Relaxed surfaces of CoFe2Ir3 (Cmmm)

Miller indices refer to the conventional cell with roughly a = 11.4 Å, b = 3.8 Å, c = 3.6 Å. A slab's termination, or an adsorbate's site, needn't be the most stable one. Unless it was free, the lattice is the bulk crystal's, which may come from another functional.

A (311) slab (10 Co, 20 Fe and 30 Ir atoms, net moment 0.7 μB), relaxed in r2SCAN:
60
Lattice="8.2568 0 0 -2.7524 8.8532 0 0 0 22.9704" pbc="T T F"
Ir 1.386 1.184 7.22
Ir 4.104 1.159 7.223
Ir 6.879 1.175 7.235
Fe -0.025 3.386 7.192
Fe 2.78 3.381 7.208
Co 5.49 3.365 7.177
Ir -1.4 5.582 7.218
Ir 1.372 5.601 7.229
Ir 4.141 5.608 7.212
Co -0.012 7.796 7.173
Fe 2.725 7.814 7.185
Fe 5.534 7.807 7.203
Co 2.75 1.683 9.334
Fe 5.449 1.691 9.326
Ir 1.387 3.906 9.33
Ir 4.126 3.906 9.327
Ir 6.872 3.884 9.317
Fe -0.057 6.117 9.319
Fe 2.807 6.116 9.332
Co 5.504 6.112 9.326
Ir -1.377 8.327 9.32
Ir 1.368 8.314 9.318
Ir 4.14 8.331 9.323
Fe 0.054 1.679 9.354
Co 0 0 11.485
Fe 2.708 0.007 11.479
Ir 1.375 2.217 11.492
Ir 4.118 2.215 11.494
Ir 6.892 2.216 11.487
Fe 0.027 4.419 11.491
Co 2.752 4.427 11.485
Fe 5.478 4.434 11.479
Ir -1.387 6.637 11.483
Ir 1.386 6.638 11.477
Ir 4.13 6.636 11.478
Fe 2.797 8.846 11.491
Ir 1.364 0.522 13.647
Co 0 2.742 13.644
Fe 2.697 2.737 13.638
Ir 1.379 4.948 13.643
Ir 4.117 4.947 13.64
Fe 0.056 7.162 13.645
Co 2.755 7.17 13.636
Fe 5.451 7.175 13.617
Ir 4.136 0.539 13.652
Ir 6.882 0.526 13.651
Fe 5.562 2.736 13.651
Ir -1.368 4.969 13.653
Ir 4.133 3.252 15.742
Ir -1.374 7.678 15.735
Ir 1.4 7.694 15.747
Fe -0.029 1.047 15.767
Fe 2.78 1.039 15.785
Co 5.517 1.057 15.797
Ir 1.363 3.245 15.759
Ir 6.905 3.271 15.752
Co 0.014 5.488 15.793
Fe 2.724 5.473 15.762
Fe 5.529 5.467 15.779
Ir 4.118 7.669 15.751

A (111) slab (10 Co, 20 Fe and 30 Ir atoms), relaxed in r2SCAN:
60
Lattice="7.085 0 0 1.5253 8.8186 0 0 0 26.106" pbc="T T F"
Fe 2.822 0.572 7.27
Ir 1.421 2.812 7.338
Fe 7.127 4.981 7.27
Ir 5.726 7.221 7.338
Co 6.076 2.673 8.034
Co 3.296 7.082 8.034
Ir 0.412 0.463 8.055
Ir 4.718 4.873 8.055
Ir 3.635 2.543 8.71
Ir 7.94 6.953 8.71
Fe 5.034 0.357 8.815
Fe 2.254 4.766 8.815
Ir 2.5 0.161 9.72
Fe 1.063 2.321 9.742
Ir 6.806 4.57 9.72
Fe 5.368 6.73 9.742
Ir 5.707 2.17 10.533
Co 4.322 4.361 10.522
Ir 2.927 6.579 10.533
Co 1.542 8.77 10.522
Fe 3.265 2.077 11.315
Fe 7.57 6.486 11.315
Ir 1.845 4.237 11.356
Ir 6.15 8.646 11.356
Fe 6.447 4.002 12.222
Fe 3.667 8.412 12.222
Ir 0.766 1.815 12.25
Ir 5.071 6.225 12.25
Co 5.403 1.643 13.053
Ir 4.013 3.847 13.053
Co 2.623 6.052 13.053
Ir 8.318 8.257 13.053
Ir 2.954 1.47 13.856
Fe 1.578 3.692 13.884
Ir 7.26 5.879 13.856
Fe 5.883 8.102 13.884
Fe 0.455 1.209 14.791
Ir 6.18 3.458 14.75
Fe 4.76 5.618 14.791
Ir 3.401 7.867 14.75
Ir 5.098 1.116 15.573
Co 3.703 3.333 15.584
Ir 2.318 5.525 15.573
Co 8.008 7.743 15.584
Fe 2.657 0.965 16.364
Ir 1.22 3.124 16.386
Fe 6.962 5.374 16.364
Ir 5.525 7.534 16.386
Fe 5.771 2.928 17.291
Fe 2.992 7.338 17.291
Ir 7.17 0.742 17.396
Ir 4.39 5.151 17.396
Co 4.729 0.613 18.072
Ir 3.308 2.822 18.051
Co 1.949 5.022 18.072
Ir 7.613 7.231 18.051
Ir 2.299 0.474 18.768
Fe 0.899 2.713 18.836
Ir 6.604 4.883 18.768
Fe 5.204 7.123 18.836
